Relaxed structures from a DFT study of TiH(NH2)Cl adsorbed on N/Ti-terminated TiN(100)

They can include metastable forms and reference structures, such as a clean host or a free molecule. Learned potentials proposed many of the starting structures, and made any amorphous part.

A slab (ClH3N49Ti49), relaxed in rev-vdW-DF2 with the first 48 atoms held:
102
Lattice="10.7848 0 0 -4.148 9.9552 0 0 0 22.5" pbc="T T F"
N 0.01 0 6
Ti 2.084 0.415 6
N 4.158 0.83 6
Ti 6.232 1.244 6
N 8.306 1.659 6
Ti -0.405 2.074 6
N 1.669 2.489 6
Ti 3.743 2.904 6
N 5.817 3.318 6
Ti 7.891 3.733 6
N -0.82 4.148 6
Ti 1.254 4.563 6
N 3.328 4.978 6
Ti 5.402 5.392 6
N 7.476 5.807 6
Ti -1.234 6.222 6
N 0.84 6.637 6
Ti 2.914 7.052 6
N 4.988 7.466 6
Ti 7.062 7.881 6
N -1.649 8.296 6
Ti 0.425 8.711 6
N 2.499 9.126 6
Ti 4.573 9.54 6
Ti 0.01 0 8.115
N 2.084 0.415 8.115
Ti 4.158 0.83 8.115
N 6.232 1.244 8.115
Ti 8.306 1.659 8.115
N -0.405 2.074 8.115
Ti 1.669 2.489 8.115
N 3.743 2.904 8.115
Ti 5.817 3.318 8.115
N 7.891 3.733 8.115
Ti -0.82 4.148 8.115
N 1.254 4.563 8.115
Ti 3.328 4.978 8.115
N 5.402 5.392 8.115
Ti 7.476 5.807 8.115
N -1.234 6.222 8.115
Ti 0.84 6.637 8.115
N 2.914 7.052 8.115
Ti 4.988 7.466 8.115
N 7.062 7.881 8.115
Ti -1.649 8.296 8.115
N 0.425 8.711 8.115
Ti 2.499 9.126 8.115
N 4.573 9.54 8.115
N 0.014 0 10.239
Ti 2.11 0.421 10.224
N 4.161 0.831 10.249
Ti -0.426 2.066 10.224
N 1.671 2.488 10.24
Ti 3.773 2.885 10.238
N 5.819 3.314 10.25
Ti 7.876 3.71 10.234
N -0.82 4.148 10.24
Ti 1.261 4.561 10.208
N 3.329 4.973 10.24
Ti 5.403 5.378 10.216
N 7.477 5.805 10.241
Ti -1.232 6.221 10.209
N 0.84 6.639 10.241
Ti 2.914 7.054 10.211
N 4.988 7.468 10.238
Ti 7.057 7.882 10.209
N -1.65 8.295 10.238
Ti 0.429 8.735 10.229
Ti 4.555 9.559 10.222
Ti 6.23 1.247 10.341
N 8.302 1.657 10.251
N 2.498 9.131 10.26
Ti 1.654 2.5 12.224
Ti -0.815 4.163 12.229
Ti 3.313 4.982 12.23
Ti 7.491 5.816 12.23
Ti 0.83 6.625 12.23
Ti 5.001 7.46 12.227
Ti -1.654 8.278 12.224
Ti -4.126 9.939 12.225
Ti 8.397 1.669 12.321
Ti 5.804 3.397 12.326
Ti 2.514 9.061 12.287
N 2.06 0.406 12.372
Ti 4.085 0.809 12.366
N 6.241 1.251 12.392
N -0.377 2.08 12.365
N 3.713 2.918 12.357
N 7.916 3.756 12.356
N 1.254 4.566 12.38
N 5.401 5.405 12.383
N -1.234 6.221 12.382
N 2.914 7.047 12.386
N 7.063 7.877 12.379
N 0.412 8.683 12.371
N 4.592 9.52 12.35
H 5.825 3.044 14.206
Ti 6.204 1.283 14.31
N 4.276 0.76 14.611
H -0.159 9.786 14.933
Cl 8.399 1.486 15.027
H 3.663 1.452 15.056

A slab (ClH3N49Ti49), relaxed in rev-vdW-DF2 with the first 48 atoms held:
102
Lattice="10.7848 0 0 -4.148 9.9552 0 0 0 22.5" pbc="T T F"
N 0.01 0 6
Ti 2.084 0.415 6
N 4.158 0.83 6
Ti 6.232 1.244 6
N 8.306 1.659 6
Ti -0.405 2.074 6
N 1.669 2.489 6
Ti 3.743 2.904 6
N 5.817 3.318 6
Ti 7.891 3.733 6
N -0.82 4.148 6
Ti 1.254 4.563 6
N 3.328 4.978 6
Ti 5.402 5.392 6
N 7.476 5.807 6
Ti -1.234 6.222 6
N 0.84 6.637 6
Ti 2.914 7.052 6
N 4.988 7.466 6
Ti 7.062 7.881 6
N -1.649 8.296 6
Ti 0.425 8.711 6
N 2.499 9.126 6
Ti 4.573 9.54 6
Ti 0.01 0 8.115
N 2.084 0.415 8.115
Ti 4.158 0.83 8.115
N 6.232 1.244 8.115
Ti 8.306 1.659 8.115
N -0.405 2.074 8.115
Ti 1.669 2.489 8.115
N 3.743 2.904 8.115
Ti 5.817 3.318 8.115
N 7.891 3.733 8.115
Ti -0.82 4.148 8.115
N 1.254 4.563 8.115
Ti 3.328 4.978 8.115
N 5.402 5.392 8.115
Ti 7.476 5.807 8.115
N -1.234 6.222 8.115
Ti 0.84 6.637 8.115
N 2.914 7.052 8.115
Ti 4.988 7.466 8.115
N 7.062 7.881 8.115
Ti -1.649 8.296 8.115
N 0.425 8.711 8.115
Ti 2.499 9.126 8.115
N 4.573 9.54 8.115
N 0.01 0 10.24
Ti 2.089 0.408 10.207
N 4.158 0.831 10.241
Ti 6.235 1.226 10.223
N 8.307 1.661 10.238
Ti -0.405 2.072 10.21
N 1.669 2.49 10.24
Ti 3.741 2.934 10.225
N 5.817 3.318 10.238
Ti 7.888 3.737 10.209
N -0.816 4.148 10.241
Ti 1.276 4.588 10.235
N 3.329 4.981 10.25
Ti 5.371 5.399 10.229
N 7.474 5.806 10.24
Ti -1.221 6.228 10.217
Ti 7.061 7.88 10.211
N -1.646 8.296 10.24
Ti 0.447 8.688 10.237
Ti 4.559 9.53 10.221
N 0.845 6.636 10.251
Ti 2.911 7.047 10.342
N 4.982 7.465 10.261
N 2.498 9.121 10.251
Ti 0.015 0.013 12.229
Ti 4.143 0.837 12.226
Ti 8.322 1.669 12.228
Ti 1.657 2.477 12.225
Ti 5.837 3.312 12.222
Ti -0.825 4.129 12.229
Ti 7.489 5.799 12.228
Ti -1.656 8.311 12.232
Ti 0.763 6.617 12.326
Ti 5.051 7.485 12.286
Ti 2.494 9.216 12.32
N 2.082 0.414 12.379
N 6.23 1.273 12.364
N -0.404 2.073 12.382
N 3.747 2.878 12.372
N 7.895 3.735 12.38
N 1.24 4.528 12.358
Ti 3.348 4.904 12.367
N 5.43 5.384 12.368
N -1.246 6.218 12.383
N 2.907 7.06 12.393
N 7.065 7.885 12.386
N 0.404 8.733 12.354
N 4.592 9.562 12.351
H 1.115 6.648 14.209
Ti 2.877 7.021 14.311
N 3.398 5.093 14.609
H 4.328 4.808 14.931
Cl 2.677 9.217 15.031
H 2.707 4.483 15.06

A slab (ClH3N49Ti49), relaxed in rev-vdW-DF2 with the first 48 atoms held:
102
Lattice="10.7848 0 0 -4.148 9.9552 0 0 0 22.5" pbc="T T F"
N 0.01 0 6
Ti 2.084 0.415 6
N 4.158 0.83 6
Ti 6.232 1.244 6
N 8.306 1.659 6
Ti -0.405 2.074 6
N 1.669 2.489 6
Ti 3.743 2.904 6
N 5.817 3.318 6
Ti 7.891 3.733 6
N -0.82 4.148 6
Ti 1.254 4.563 6
N 3.328 4.978 6
Ti 5.402 5.392 6
N 7.476 5.807 6
Ti -1.234 6.222 6
N 0.84 6.637 6
Ti 2.914 7.052 6
N 4.988 7.466 6
Ti 7.062 7.881 6
N -1.649 8.296 6
Ti 0.425 8.711 6
N 2.499 9.126 6
Ti 4.573 9.54 6
Ti 0.01 0 8.115
N 2.084 0.415 8.115
Ti 4.158 0.83 8.115
N 6.232 1.244 8.115
Ti 8.306 1.659 8.115
N -0.405 2.074 8.115
Ti 1.669 2.489 8.115
N 3.743 2.904 8.115
Ti 5.817 3.318 8.115
N 7.891 3.733 8.115
Ti -0.82 4.148 8.115
N 1.254 4.563 8.115
Ti 3.328 4.978 8.115
N 5.402 5.392 8.115
Ti 7.476 5.807 8.115
N -1.234 6.222 8.115
Ti 0.84 6.637 8.115
N 2.914 7.052 8.115
Ti 4.988 7.466 8.115
N 7.062 7.881 8.115
Ti -1.649 8.296 8.115
N 0.425 8.711 8.115
Ti 2.499 9.126 8.115
N 4.573 9.54 8.115
N 0.01 0 10.239
Ti 2.084 0.415 10.211
N 4.158 0.833 10.24
Ti 6.228 1.247 10.209
N 8.305 1.657 10.238
Ti -0.4 2.09 10.222
Ti 3.725 2.93 10.229
N 5.818 3.318 10.238
Ti 7.909 3.737 10.223
N 3.325 4.976 10.25
Ti 5.374 5.382 10.225
N 7.476 5.806 10.241
Ti -1.205 6.211 10.236
Ti 2.898 7.022 10.235
N 4.987 7.466 10.24
Ti 7.07 7.88 10.207
N -1.648 8.292 10.239
Ti 0.424 8.696 10.217
N 2.5 9.123 10.241
Ti 4.575 9.542 10.21
N 1.669 2.494 10.261
N -0.816 4.15 10.251
Ti 1.258 4.567 10.342
N 0.842 6.632 10.25
Ti 4.17 0.821 12.228
Ti 8.303 1.64 12.228
Ti 5.831 3.303 12.222
Ti 7.464 5.818 12.226
Ti 4.994 7.482 12.226
Ti -1.665 8.297 12.232
Ti 2.514 9.138 12.229
Ti 6.637 9.945 12.23
Ti 1.676 2.423 12.286
Ti -0.905 4.118 12.32
Ti 0.828 6.715 12.326
N 2.083 0.41 12.386
N 6.232 1.24 12.38
N -0.417 2.048 12.352
N 3.762 2.881 12.369
N 7.865 3.724 12.364
N 1.244 4.565 12.393
Ti 3.403 4.989 12.366
N 5.428 5.398 12.372
N -1.263 6.232 12.354
N 2.94 7.078 12.359
N 7.061 7.883 12.379
N 0.424 8.723 12.383
N 4.574 9.539 12.382
H 0.931 6.378 14.208
Ti 1.27 4.61 14.311
N 3.251 4.865 14.61
H 3.872 4.113 14.922
Cl -0.833 3.95 15.031
H 3.554 5.734 15.063

A slab (ClH3N49Ti49), relaxed in rev-vdW-DF2 with the first 48 atoms held:
102
Lattice="10.7848 0 0 -4.148 9.9552 0 0 0 22.5" pbc="T T F"
N 0.01 0 6
Ti 2.084 0.415 6
N 4.158 0.83 6
Ti 6.232 1.244 6
N 8.306 1.659 6
Ti -0.405 2.074 6
N 1.669 2.489 6
Ti 3.743 2.904 6
N 5.817 3.318 6
Ti 7.891 3.733 6
N -0.82 4.148 6
Ti 1.254 4.563 6
N 3.328 4.978 6
Ti 5.402 5.392 6
N 7.476 5.807 6
Ti -1.234 6.222 6
N 0.84 6.637 6
Ti 2.914 7.052 6
N 4.988 7.466 6
Ti 7.062 7.881 6
N -1.649 8.296 6
Ti 0.425 8.711 6
N 2.499 9.126 6
Ti 4.573 9.54 6
Ti 0.01 0 8.115
N 2.084 0.415 8.115
Ti 4.158 0.83 8.115
N 6.232 1.244 8.115
Ti 8.306 1.659 8.115
N -0.405 2.074 8.115
Ti 1.669 2.489 8.115
N 3.743 2.904 8.115
Ti 5.817 3.318 8.115
N 7.891 3.733 8.115
Ti -0.82 4.148 8.115
N 1.254 4.563 8.115
Ti 3.328 4.978 8.115
N 5.402 5.392 8.115
Ti 7.476 5.807 8.115
N -1.234 6.222 8.115
Ti 0.84 6.637 8.115
N 2.914 7.052 8.115
Ti 4.988 7.466 8.115
N 7.062 7.881 8.115
Ti -1.649 8.296 8.115
N 0.425 8.711 8.115
Ti 2.499 9.126 8.115
N 4.573 9.54 8.115
Ti -0.386 2.086 10.132
Ti 2.069 0.437 10.23
N 4.163 0.822 10.243
Ti 6.248 1.244 10.212
N 8.318 1.665 10.247
N 1.661 2.483 10.238
Ti 3.708 2.901 10.224
N 5.812 3.317 10.238
Ti 7.903 3.722 10.208
N -0.823 4.14 10.224
Ti 5.388 5.393 10.21
N 7.469 5.814 10.239
Ti -1.213 6.212 10.216
Ti 2.89 7.041 10.227
N 4.983 7.472 10.241
Ti 7.06 7.903 10.212
N -1.648 8.297 10.245
Ti 0.43 8.687 10.224
N 2.504 9.124 10.244
Ti 4.586 9.56 10.232
N 0.013 0.014 10.256
Ti 1.239 4.539 10.323
N 3.318 4.974 10.252
N 0.838 6.625 10.265
Ti 4.189 0.798 12.229
Ti 5.817 3.311 12.222
Ti 7.433 5.833 12.225
Ti 4.979 7.491 12.23
Ti -1.652 8.297 12.232
Ti 2.518 9.124 12.236
Ti 8.297 1.652 12.264
N 3.779 2.884 12.338
Ti -0.967 4.198 12.264
Ti 3.395 5.003 12.252
Ti 0.832 6.676 12.335
Ti -4.137 9.929 12.281
N 2.101 0.393 12.399
N 6.255 1.244 12.374
Ti 1.767 2.412 12.354
N 7.849 3.746 12.39
N 1.24 4.53 12.412
N 5.394 5.399 12.383
N -1.273 6.224 12.356
N 2.919 7.047 12.379
N 7.051 7.908 12.376
N 0.432 8.71 12.384
N 4.585 9.56 12.409
N -0.419 2.199 13.131
H 1.949 2.697 14.242
Ti 0.719 4.028 14.232
N -0.515 2.343 14.704
H 9.281 2.41 14.97
Cl 0.791 6.215 15.076
H -0.104 1.518 15.161

A slab (ClH3N49Ti49, net moment 1.1 μB), relaxed in rev-vdW-DF2 with the first 48 atoms held:
102
Lattice="10.7848 0 0 -4.148 9.9552 0 0 0 22.5" pbc="T T F"
N 0.01 0 6
Ti 2.084 0.415 6
N 4.158 0.83 6
Ti 6.232 1.244 6
N 8.306 1.659 6
Ti -0.405 2.074 6
N 1.669 2.489 6
Ti 3.743 2.904 6
N 5.817 3.318 6
Ti 7.891 3.733 6
N -0.82 4.148 6
Ti 1.254 4.563 6
N 3.328 4.978 6
Ti 5.402 5.392 6
N 7.476 5.807 6
Ti -1.234 6.222 6
N 0.84 6.637 6
Ti 2.914 7.052 6
N 4.988 7.466 6
Ti 7.062 7.881 6
N -1.649 8.296 6
Ti 0.425 8.711 6
N 2.499 9.126 6
Ti 4.573 9.54 6
Ti 0.01 0 8.115
N 2.084 0.415 8.115
Ti 4.158 0.83 8.115
N 6.232 1.244 8.115
Ti 8.306 1.659 8.115
N -0.405 2.074 8.115
Ti 1.669 2.489 8.115
N 3.743 2.904 8.115
Ti 5.817 3.318 8.115
N 7.891 3.733 8.115
Ti -0.82 4.148 8.115
N 1.254 4.563 8.115
Ti 3.328 4.978 8.115
N 5.402 5.392 8.115
Ti 7.476 5.807 8.115
N -1.234 6.222 8.115
Ti 0.84 6.637 8.115
N 2.914 7.052 8.115
Ti 4.988 7.466 8.115
N 7.062 7.881 8.115
Ti -1.649 8.296 8.115
N 0.425 8.711 8.115
Ti 2.499 9.126 8.115
N 4.573 9.54 8.115
Ti 2.081 0.417 10.211
N 4.158 0.831 10.237
Ti 6.23 1.271 10.226
N 8.305 1.66 10.244
Ti -0.411 2.076 10.211
N 1.67 2.489 10.238
Ti 3.764 2.916 10.227
Ti 7.861 3.75 10.24
N -0.825 4.145 10.241
Ti 1.259 4.564 10.211
N 7.473 5.806 10.25
Ti -1.258 6.214 10.223
N 0.839 6.639 10.235
Ti 2.946 7.047 10.22
N 4.99 7.46 10.249
Ti 7.038 7.858 10.234
N -1.652 8.297 10.239
Ti 0.432 8.712 10.207
N 2.499 9.13 10.24
Ti 4.574 9.517 10.225
N -4.139 9.952 10.242
N 5.817 3.321 10.253
N 3.333 4.98 10.251
Ti 5.417 5.393 10.335
Ti 0.023 0.007 12.233
Ti 4.145 0.819 12.224
Ti 8.322 1.65 12.231
Ti 1.661 2.47 12.226
Ti -0.802 4.133 12.23
Ti 0.828 6.654 12.221
Ti -1.64 8.318 12.227
Ti 2.481 9.132 12.229
Ti 3.232 4.966 12.266
Ti 7.581 5.83 12.338
N -1.188 6.235 12.343
Ti 4.954 7.537 12.349
N 2.083 0.416 12.382
N 6.233 1.224 12.377
N -0.403 2.07 12.38
N 3.72 2.892 12.367
Ti 5.824 3.248 12.379
N 7.917 3.718 12.369
N 1.247 4.56 12.384
N 5.405 5.398 12.392
N 2.883 7.06 12.351
N 7.08 7.905 12.353
N 0.422 8.715 12.376
N 4.569 9.554 12.388
Ti 5.63 5.465 14.283
H 4.883 7.17 14.28
N 5.585 3.442 14.593
H 4.746 2.92 14.855
Cl 7.795 5.957 14.988
H 6.368 3.087 15.152
